Relaxed structures from a DFT study of SiBr3I adsorbed on Si-terminated hexagonal MoSi2(10-11)

They can include metastable forms and reference structures, such as a clean host or a free molecule. Learned potentials proposed many of the starting structures, and made any amorphous part.

A slab (Br3IMo18Si43), relaxed in rev-vdW-DF2 with the first 27 atoms held:
65
Lattice="10.3614 0 0 -1.1248 10.3002 0 0 0 25" pbc="T T F"
Si 4.466 0.665 6
Si 9.451 2.389 6.018
Si 7.545 4.098 6
Si 2.169 5.822 6.018
Si 0.262 7.532 6
Si 5.248 9.255 6.018
Si 1.502 1.751 6.596
Si 4.58 5.184 6.596
Si 7.659 8.617 6.596
Si 7.383 1.099 7.139
Mo 5.476 2.832 7.148
Si 0.1 4.532 7.139
Mo 8.555 6.265 7.148
Si 3.179 7.965 7.139
Mo 1.273 9.699 7.148
Mo 9.818 0.487 7.717
Mo 2.536 3.92 7.717
Mo 5.614 7.354 7.717
Si 3.408 1.566 8.296
Mo 8.417 3.292 8.287
Si 6.487 4.999 8.296
Mo 1.134 6.726 8.287
Si -0.796 8.433 8.296
Mo 4.213 10.159 8.287
Si 0.491 2.657 8.839
Si 3.57 6.09 8.839
Si 6.649 9.524 8.839
Si 1.391 0.372 9.375
Si 6.366 2.105 9.43
Si 4.47 3.806 9.373
Si 9.444 5.54 9.429
Si 7.549 7.239 9.375
Si 2.161 8.971 9.432
Si 8.771 1.477 10.079
Si 1.488 4.914 10.084
Si 4.566 8.35 10.085
Mo 2.34 2.558 10.481
Mo 5.422 5.994 10.478
Mo 8.502 9.422 10.477
Si 4.276 0.84 10.591
Si 7.352 4.276 10.589
Si 0.072 7.705 10.592
Mo 6.708 0.192 11.18
Mo 9.782 3.625 11.169
Mo 2.501 7.056 11.181
Mo 5.26 3.055 11.61
Mo 8.339 6.485 11.616
Mo 1.056 9.921 11.617
Si 0.313 1.281 11.838
Si 3.396 4.71 11.835
Si 6.477 8.147 11.837
Si 7.66 2.407 12.226
Si 0.377 5.833 12.23
Si 3.456 9.272 12.233
Si 8.783 0.019 12.826
Si 3.234 1.738 12.826
Si 1.486 3.449 12.833
Si 6.303 5.166 12.825
Si 4.573 6.885 12.831
Si 9.384 8.603 12.826
Br 5.867 0.24 15.571
I 8.479 3.021 15.579
Br 4.763 3.626 16.202
Si 6.387 2.165 16.545
Br 6.658 1.841 18.717

A slab (Br3IMo18Si43), relaxed in rev-vdW-DF2 with the first 27 atoms held:
65
Lattice="10.3614 0 0 -1.1248 10.3002 0 0 0 25" pbc="T T F"
Si 4.466 0.665 6
Si 9.451 2.389 6.018
Si 7.545 4.098 6
Si 2.169 5.822 6.018
Si 0.262 7.532 6
Si 5.248 9.255 6.018
Si 1.502 1.751 6.596
Si 4.58 5.184 6.596
Si 7.659 8.617 6.596
Si 7.383 1.099 7.139
Mo 5.476 2.832 7.148
Si 0.1 4.532 7.139
Mo 8.555 6.265 7.148
Si 3.179 7.965 7.139
Mo 1.273 9.699 7.148
Mo 9.818 0.487 7.717
Mo 2.536 3.92 7.717
Mo 5.614 7.354 7.717
Si 3.408 1.566 8.296
Mo 8.417 3.292 8.287
Si 6.487 4.999 8.296
Mo 1.134 6.726 8.287
Si -0.796 8.433 8.296
Mo 4.213 10.159 8.287
Si 0.491 2.657 8.839
Si 3.57 6.09 8.839
Si 6.649 9.524 8.839
Si 1.392 0.372 9.374
Si 6.365 2.106 9.429
Si 4.469 3.806 9.374
Si 9.444 5.539 9.431
Si 7.549 7.239 9.375
Si 2.161 8.971 9.432
Si 8.771 1.478 10.08
Si 1.487 4.914 10.085
Si 4.565 8.348 10.084
Mo 2.341 2.557 10.479
Mo 5.421 5.994 10.479
Mo 8.502 9.424 10.477
Si 4.274 0.84 10.591
Si 7.353 4.276 10.588
Si 0.071 7.706 10.592
Mo 6.706 0.194 11.171
Mo 9.782 3.624 11.176
Mo 2.5 7.056 11.18
Mo 5.261 3.054 11.611
Mo 8.338 6.487 11.616
Mo 1.056 9.922 11.616
Si 0.315 1.28 11.835
Si 3.398 4.712 11.837
Si 6.475 8.15 11.837
Si 7.659 2.403 12.223
Si 0.376 5.837 12.232
Si 3.455 9.27 12.23
Si 8.774 0.019 12.827
Si 3.232 1.737 12.827
Si 1.491 3.449 12.831
Si 6.304 5.165 12.825
Si 4.576 6.888 12.833
Si 9.383 8.607 12.827
Br 8.296 2.903 15.602
I 5.79 0.018 15.651
Br 4.819 3.679 16.189
Si 6.417 2.198 16.572
Br 6.771 2.031 18.751

A slab (Br3IMo18Si43), relaxed in rev-vdW-DF2 with the first 27 atoms held:
65
Lattice="10.3614 0 0 -1.1248 10.3002 0 0 0 25" pbc="T T F"
Si 4.466 0.665 6
Si 9.451 2.389 6.018
Si 7.545 4.098 6
Si 2.169 5.822 6.018
Si 0.262 7.532 6
Si 5.248 9.255 6.018
Si 1.502 1.751 6.596
Si 4.58 5.184 6.596
Si 7.659 8.617 6.596
Si 7.383 1.099 7.139
Mo 5.476 2.832 7.148
Si 0.1 4.532 7.139
Mo 8.555 6.265 7.148
Si 3.179 7.965 7.139
Mo 1.273 9.699 7.148
Mo 9.818 0.487 7.717
Mo 2.536 3.92 7.717
Mo 5.614 7.354 7.717
Si 3.408 1.566 8.296
Mo 8.417 3.292 8.287
Si 6.487 4.999 8.296
Mo 1.134 6.726 8.287
Si -0.796 8.433 8.296
Mo 4.213 10.159 8.287
Si 0.491 2.657 8.839
Si 3.57 6.09 8.839
Si 6.649 9.524 8.839
Si 1.392 0.373 9.373
Si 6.364 2.105 9.431
Si 4.47 3.806 9.373
Si 9.442 5.538 9.431
Si 7.55 7.24 9.375
Si 2.161 8.973 9.43
Si 8.767 1.482 10.086
Si 1.484 4.915 10.086
Si 4.564 8.347 10.084
Mo 2.341 2.559 10.476
Mo 5.422 5.99 10.475
Mo 8.502 9.426 10.477
Si 4.275 0.84 10.592
Si 7.353 4.274 10.594
Si 0.07 7.707 10.591
Mo 6.705 0.189 11.178
Mo 9.782 3.627 11.182
Mo 2.499 7.058 11.174
Mo 5.258 3.054 11.615
Mo 8.336 6.49 11.619
Mo 1.058 9.922 11.614
Si 0.32 1.282 11.83
Si 3.396 4.715 11.833
Si 6.473 8.148 11.832
Si 7.658 2.405 12.236
Si 0.378 5.844 12.236
Si 3.459 9.269 12.237
Si 8.775 0.024 12.827
Si 3.225 1.738 12.822
Si 1.495 3.454 12.829
Si 6.296 5.178 12.83
Si 4.559 6.887 12.821
Si 9.385 8.611 12.827
Br 5.793 1.157 15.596
I 2.535 8.33 15.936
Br 6.354 8.302 16.057
Si 4.575 9.493 16.628
Br 4.564 9.804 18.819

A slab (Br3IMo18Si43), relaxed in rev-vdW-DF2 with the first 27 atoms held:
65
Lattice="10.3614 0 0 -1.1248 10.3002 0 0 0 25" pbc="T T F"
Si 4.466 0.665 6
Si 9.451 2.389 6.018
Si 7.545 4.098 6
Si 2.169 5.822 6.018
Si 0.262 7.532 6
Si 5.248 9.255 6.018
Si 1.502 1.751 6.596
Si 4.58 5.184 6.596
Si 7.659 8.617 6.596
Si 7.383 1.099 7.139
Mo 5.476 2.832 7.148
Si 0.1 4.532 7.139
Mo 8.555 6.265 7.148
Si 3.179 7.965 7.139
Mo 1.273 9.699 7.148
Mo 9.818 0.487 7.717
Mo 2.536 3.92 7.717
Mo 5.614 7.354 7.717
Si 3.408 1.566 8.296
Mo 8.417 3.292 8.287
Si 6.487 4.999 8.296
Mo 1.134 6.726 8.287
Si -0.796 8.433 8.296
Mo 4.213 10.159 8.287
Si 0.491 2.657 8.839
Si 3.57 6.09 8.839
Si 6.649 9.524 8.839
Si 1.391 0.373 9.375
Si 6.364 2.104 9.432
Si 4.47 3.806 9.375
Si 9.445 5.539 9.43
Si 7.549 7.239 9.373
Si 2.161 8.973 9.429
Si 8.77 1.483 10.086
Si 1.488 4.91 10.079
Si 4.566 8.347 10.084
Mo 2.344 2.555 10.477
Mo 5.419 5.991 10.48
Mo 8.501 9.427 10.478
Si 4.276 0.839 10.592
Si 7.355 4.274 10.591
Si 0.069 7.709 10.589
Mo 6.705 0.19 11.181
Mo 9.786 3.626 11.18
Mo 2.499 7.059 11.169
Mo 5.26 3.054 11.617
Mo 8.338 6.489 11.611
Mo 1.056 9.919 11.616
Si 0.32 1.281 11.837
Si 3.392 4.715 11.838
Si 6.474 8.144 11.835
Si 7.659 2.405 12.233
Si 0.377 5.841 12.225
Si 3.456 9.267 12.231
Si 8.778 0.018 12.831
Si 3.226 1.737 12.826
Si 1.501 3.453 12.826
Si 6.312 5.171 12.825
Si 4.564 6.882 12.833
Si 9.382 8.6 12.825
Br 8.951 3.66 15.576
I 1.191 6.451 15.582
Br 7.832 7.044 16.194
Si 9.461 5.59 16.546
Br 9.727 5.275 18.72

A slab (Br3IMo18Si43), relaxed in rev-vdW-DF2 with the first 27 atoms held:
65
Lattice="10.3614 0 0 -1.1248 10.3002 0 0 0 25" pbc="T T F"
Si 4.466 0.665 6
Si 9.451 2.389 6.018
Si 7.545 4.098 6
Si 2.169 5.822 6.018
Si 0.262 7.532 6
Si 5.248 9.255 6.018
Si 1.502 1.751 6.596
Si 4.58 5.184 6.596
Si 7.659 8.617 6.596
Si 7.383 1.099 7.139
Mo 5.476 2.832 7.148
Si 0.1 4.532 7.139
Mo 8.555 6.265 7.148
Si 3.179 7.965 7.139
Mo 1.273 9.699 7.148
Mo 9.818 0.487 7.717
Mo 2.536 3.92 7.717
Mo 5.614 7.354 7.717
Si 3.408 1.566 8.296
Mo 8.417 3.292 8.287
Si 6.487 4.999 8.296
Mo 1.134 6.726 8.287
Si -0.796 8.433 8.296
Mo 4.213 10.159 8.287
Si 0.491 2.657 8.839
Si 3.57 6.09 8.839
Si 6.649 9.524 8.839
Si 1.391 0.373 9.373
Si 6.364 2.105 9.431
Si 4.471 3.807 9.374
Si 9.443 5.539 9.43
Si 7.549 7.24 9.373
Si 2.16 8.972 9.431
Si 8.767 1.481 10.086
Si 1.485 4.913 10.084
Si 4.564 8.349 10.086
Mo 2.343 2.556 10.475
Mo 5.423 5.993 10.477
Mo 8.499 9.426 10.476
Si 4.274 0.841 10.593
Si 7.352 4.274 10.591
Si 0.072 7.707 10.592
Mo 6.703 0.193 11.182
Mo 9.781 3.625 11.175
Mo 2.502 7.056 11.178
Mo 5.257 3.057 11.619
Mo 8.34 6.489 11.614
Mo 1.055 9.921 11.615
Si 0.317 1.281 11.832
Si 3.394 4.714 11.832
Si 6.478 8.149 11.829
Si 7.66 2.41 12.236
Si 0.38 5.836 12.237
Si 3.454 9.272 12.236
Si 8.778 0.02 12.829
Si 3.217 1.745 12.829
Si 1.48 3.453 12.821
Si 6.306 5.177 12.828
Si 4.572 6.891 12.827
Si 9.383 8.604 12.822
Br 1.61 8.027 15.601
I 9.821 4.911 15.935
Br 3.278 4.861 16.057
Si 1.505 6.061 16.629
Br 1.495 6.368 18.821
